Relaxed structures: Fm-3m Pt(111) on P3112 V6C5(0001)

13 cells of Pt(111) on 4 of V6C5(0001), with [13-4] along [11-20]; the film is strained by +1.2% and +1.2% in the plane and −1.4% along its normal. The learned potential PET-MAD placed the film on the substrate, for up to three pairs of terminations. DFT then relaxed up to 6 Å on each side of the interface, with the rest of the substrate held and the rest of the film rigid, and the same atoms of each slab alone.

The interface (C60Pt78V72), relaxed in r2SCAN+rVV10:
210
Lattice="10.1492 0 0 -5.0746 8.7895 0 0 0 40.32" pbc="T T F"
C 1.678 1.011 6.919
C 6.753 1.011 6.919
C -0.859 5.405 6.919
C 4.215 5.405 6.919
V 3.241 0.992 8.018
V 8.315 0.992 8.018
V -1.624 4.042 8.016
V 3.451 4.042 8.016
V 0.703 5.387 8.018
V 5.778 5.387 8.018
V -4.161 8.437 8.016
V 0.913 8.437 8.016
V 0.9 2.354 8.119
V 5.975 2.354 8.119
V -1.637 6.749 8.119
V 3.438 6.749 8.119
C -0.002 0.986 9.127
C 5.073 0.986 9.127
C 2.537 2.451 9.127
C 7.611 2.451 9.127
C 0 3.914 9.116
C 5.075 3.914 9.116
C -2.539 5.381 9.127
C 2.536 5.381 9.127
C 0 6.846 9.127
C 5.074 6.846 9.127
C -2.537 8.309 9.116
C 2.537 8.309 9.116
V -0.956 2.45 10.278
V 4.119 2.45 10.278
V 1.745 4.01 10.278
V 6.82 4.01 10.278
V -3.493 6.844 10.278
V 1.582 6.844 10.278
V -0.793 8.404 10.278
V 4.282 8.404 10.278
V 1.753 0.875 10.364
V 6.828 0.875 10.364
V -0.784 5.27 10.364
V 4.29 5.27 10.364
C 3.393 0.968 11.517
C 8.467 0.968 11.517
C -1.685 3.898 11.517
C 3.389 3.898 11.517
C 0.856 5.363 11.517
C 5.93 5.363 11.517
C -4.222 8.293 11.517
C 0.852 8.293 11.517
V -0.07 0.863 12.734
V 5.005 0.863 12.734
V 2.672 2.443 12.723
V 7.747 2.443 12.723
V -2.607 5.258 12.734
V 2.468 5.258 12.734
V 0.135 6.838 12.723
V 5.209 6.838 12.723
V -0.061 4.011 12.808
V 5.014 4.011 12.808
V -2.598 8.406 12.808
V 2.476 8.406 12.808
C 1.692 0.977 13.901
C 6.767 0.977 13.901
C -0.824 2.454 13.901
C 4.25 2.454 13.901
C 1.673 3.896 13.901
C 6.748 3.896 13.901
C -0.845 5.372 13.901
C 4.229 5.372 13.901
C -3.362 6.849 13.901
C 1.713 6.849 13.901
C -0.864 8.291 13.901
C 4.211 8.291 13.901
V 0.906 2.336 14.994
V 5.981 2.336 14.994
V -1.631 6.731 14.994
V 3.443 6.731 14.994
V 3.452 1.092 15.079
V 8.527 1.092 15.079
V -1.825 3.903 15.067
V 3.25 3.903 15.067
V 0.915 5.487 15.079
V 5.989 5.487 15.079
V -4.362 8.298 15.067
V 0.712 8.298 15.067
C -0.002 0.989 16.282
C 5.071 0.979 16.279
C 2.529 2.434 16.274
C 7.602 2.455 16.278
C -2.537 5.388 16.288
C 2.546 5.387 16.274
C -0.002 6.836 16.282
C 5.073 6.845 16.288
V 1.623 1.067 17.507
V 6.702 1.081 17.495
V 4.142 2.302 17.536
V -0.923 2.36 17.522
V 1.811 3.902 17.483
V 6.895 3.916 17.499
V -0.921 5.483 17.517
V 4.168 5.494 17.516
V -3.448 6.736 17.529
V 1.655 6.736 17.521
V -0.722 8.293 17.502
V 4.359 8.295 17.503
C 5.896 2.421 18.645
C 0.84 2.492 18.635
C 3.344 3.879 18.649
C 0.872 5.34 18.645
C 3.372 0.945 18.703
C 8.414 0.995 18.655
C -1.711 3.918 18.708
C 5.904 5.383 18.686
C -1.698 6.84 18.698
C 3.38 6.866 18.702
C -4.216 8.301 18.698
C 0.887 8.318 18.655
V 5.068 3.886 19.589
V -0.04 0.986 19.689
V 0.038 3.931 19.664
V 0.041 6.866 19.713
V -2.51 8.275 19.743
V 2.599 8.347 19.729
V 5.052 0.872 19.834
V 2.463 2.45 19.797
V 7.504 2.52 19.832
V 2.546 5.314 19.777
V -2.596 5.355 19.863
V 5.055 6.887 19.866
C 1.649 3.922 21.034
C 6.325 3.825 21.078
C -0.602 8.006 21.123
C 4.339 8.71 21.116
Pt 8.283 1.373 22.019
Pt 5.626 2.155 22.025
Pt 4.864 4.925 21.99
Pt -3.434 6.915 22.009
Pt 1.205 8.275 22.02
Pt 0.849 0.74 22.132
Pt -0.839 6.224 22.099
Pt 3.424 0.46 22.151
Pt 0.156 3.312 22.236
Pt 1.751 5.565 22.237
Pt 3.78 7.258 22.241
Pt 2.983 3.063 22.278
Pt -2.345 4.121 22.269
Pt 5.129 0.59 24.409
Pt 2.367 1.275 24.447
Pt 7.129 2.547 24.446
Pt 6.37 5.287 24.413
Pt -1.925 7.377 24.415
Pt 5.502 7.929 24.43
Pt 2.763 8.629 24.428
Pt -0.354 1.843 24.469
Pt 4.459 3.265 24.474
Pt -1.051 4.635 24.488
Pt 3.581 5.884 24.463
Pt 0.794 6.705 24.463
Pt 1.632 3.943 24.56
Pt 9.437 0.277 26.69
Pt 6.724 0.974 26.679
Pt 3.987 1.662 26.692
Pt 1.243 2.323 26.713
Pt -1.461 3.017 26.693
Pt 5.984 3.684 26.7
Pt 3.238 4.349 26.718
Pt 0.474 5.07 26.72
Pt -2.242 5.746 26.684
Pt 5.176 6.364 26.681
Pt 2.428 7.053 26.687
Pt -0.325 7.776 26.69
Pt -3.061 8.432 26.672
Pt 3.616 0.062 28.908
Pt 0.883 0.738 28.908
Pt 8.3 1.414 28.908
Pt 5.568 2.09 28.908
Pt 2.835 2.766 28.908
Pt 0.103 3.442 28.908
Pt 7.519 4.119 28.908
Pt 4.787 4.795 28.908
Pt 2.054 5.471 28.908
Pt -0.678 6.147 28.908
Pt -3.41 6.823 28.908
Pt 4.006 7.499 28.908
Pt 1.274 8.175 28.908
Pt 5.178 0.512 31.124
Pt 2.445 1.188 31.124
Pt -0.287 1.864 31.124
Pt 7.13 2.541 31.124
Pt 4.397 3.217 31.124
Pt 1.665 3.893 31.124
Pt -1.068 4.569 31.124
Pt 6.349 5.245 31.124
Pt 3.616 5.921 31.124
Pt 0.884 6.597 31.124
Pt -1.849 7.273 31.124
Pt -4.581 7.949 31.124
Pt 2.836 8.626 31.124
Pt 9.471 0.284 33.38
Pt 6.739 0.96 33.38
Pt 4.006 1.636 33.38
Pt 1.274 2.312 33.38
Pt -1.459 2.988 33.38
Pt 5.958 3.664 33.38
Pt 3.226 4.34 33.38
Pt 0.493 5.016 33.38
Pt -2.239 5.692 33.38
Pt 5.177 6.369 33.38
Pt 2.445 7.045 33.38
Pt -0.287 7.721 33.38
Pt -3.02 8.397 33.38

The strained slab of Fm-3m Pt(111) alone (Pt78), relaxed in r2SCAN+rVV10:
78
Lattice="10.1492 0 0 -5.0746 8.7895 0 0 0 25.6" pbc="T T F"
Pt 3.597 0.087 7.221
Pt 0.864 0.763 7.221
Pt 8.281 1.439 7.221
Pt 5.548 2.115 7.221
Pt 2.816 2.791 7.221
Pt 0.083 3.467 7.221
Pt 7.5 4.144 7.221
Pt 4.768 4.82 7.221
Pt 2.035 5.496 7.221
Pt -0.697 6.172 7.221
Pt -3.43 6.848 7.221
Pt 3.987 7.524 7.221
Pt 1.255 8.2 7.221
Pt 5.155 0.534 9.477
Pt 2.423 1.21 9.477
Pt -0.31 1.886 9.477
Pt 7.107 2.562 9.477
Pt 4.375 3.238 9.477
Pt 1.642 3.914 9.477
Pt -1.09 4.59 9.477
Pt 6.326 5.266 9.477
Pt 3.594 5.942 9.477
Pt 0.861 6.619 9.477
Pt -1.871 7.295 9.477
Pt 5.546 7.971 9.477
Pt 2.813 8.647 9.477
Pt 9.447 0.306 11.693
Pt 6.715 0.982 11.693
Pt 3.982 1.658 11.693
Pt 1.25 2.334 11.693
Pt -1.483 3.01 11.693
Pt 5.934 3.686 11.693
Pt 3.202 4.363 11.693
Pt 0.469 5.039 11.693
Pt -2.263 5.715 11.693
Pt 5.153 6.391 11.693
Pt 2.421 7.067 11.693
Pt -0.312 7.743 11.693
Pt -3.044 8.419 11.693
Pt 3.594 0.079 13.907
Pt 0.861 0.755 13.907
Pt 8.278 1.431 13.907
Pt 5.545 2.107 13.907
Pt 2.813 2.784 13.907
Pt 0.08 3.46 13.907
Pt 7.497 4.136 13.907
Pt 4.765 4.812 13.907
Pt 2.032 5.488 13.907
Pt -0.7 6.164 13.907
Pt -3.433 6.84 13.907
Pt 3.984 7.516 13.907
Pt 1.251 8.193 13.907
Pt 5.155 0.529 16.123
Pt 2.423 1.206 16.123
Pt -0.31 1.882 16.123
Pt 7.107 2.558 16.123
Pt 4.375 3.234 16.123
Pt 1.642 3.91 16.123
Pt -1.09 4.586 16.123
Pt 6.326 5.262 16.123
Pt 3.594 5.938 16.123
Pt 0.861 6.614 16.123
Pt -1.871 7.291 16.123
Pt 5.546 7.967 16.123
Pt 2.813 8.643 16.123
Pt 9.449 0.301 18.379
Pt 6.717 0.977 18.379
Pt 3.984 1.653 18.379
Pt 1.252 2.329 18.379
Pt -1.481 3.005 18.379
Pt 5.936 3.681 18.379
Pt 3.203 4.357 18.379
Pt 0.471 5.034 18.379
Pt -2.262 5.71 18.379
Pt 5.155 6.386 18.379
Pt 2.423 7.062 18.379
Pt -0.31 7.738 18.379
Pt -3.042 8.414 18.379
